Relaxed structures: Fm-3m HoAs(100) on Fm-3m TiN(100)

1 cell of HoAs(100) on 2 of TiN(100), with [01-1] along [001]; the film is strained by +3.9% and +3.9% in the plane and −1.0% along its normal. The learned potential PET-MAD placed the film on the substrate, for up to three pairs of terminations. DFT then relaxed up to 6 Å on each side of the interface, with the rest of the substrate held and the rest of the film rigid, and the same atoms of each slab alone.

The interface (4 As, 4 Ho, 12 N and 12 Ti atoms), relaxed in r2SCAN+rVV10:
32
Lattice="2.9929 2.9929 0 -2.9929 2.9929 0 0 0 35.84" pbc="T T F"
N -2.991 2.993 6.886
N 0.001 2.993 6.886
Ti -1.496 4.487 7.069
Ti 1.497 4.487 7.069
N -1.497 4.488 9.05
N 1.496 4.488 9.05
Ti -0.002 2.991 9.07
Ti 2.991 2.991 9.07
Ti 1.494 1.496 11.15
Ti 1.494 4.489 11.15
N 0 2.992 11.179
N 0 5.984 11.179
N 1.495 4.489 13.239
N 1.495 1.495 13.267
Ti -0.001 2.991 13.3
Ti 2.991 2.991 13.3
Ti 1.496 1.495 15.402
N -0.001 2.991 15.431
N 2.992 2.992 15.431
Ti 1.495 4.488 15.351
N 1.495 4.488 17.369
Ti 0 2.991 17.451
Ti 2.99 2.992 17.451
N -1.497 4.486 17.679
As 1.501 4.469 20.226
Ho -1.493 4.474 20.274
As -1.49 4.467 23.116
Ho 1.503 4.466 23.126
As 1.501 4.465 25.948
Ho -1.488 4.465 25.978
Ho 1.499 4.466 28.744
As -1.491 4.466 28.883

The strained slab of Fm-3m HoAs(100) alone (4 As and 4 Ho atoms), relaxed in r2SCAN+rVV10:
8
Lattice="2.9929 2.9929 0 -2.9929 2.9929 0 0 0 22.4" pbc="T T F"
As 1.505 4.462 6.877
Ho -1.489 4.462 7.038
As -1.488 4.461 9.808
Ho 1.505 4.46 9.761
As 1.504 4.458 12.626
Ho -1.486 4.459 12.656
Ho 1.502 4.46 15.422
As -1.488 4.459 15.561
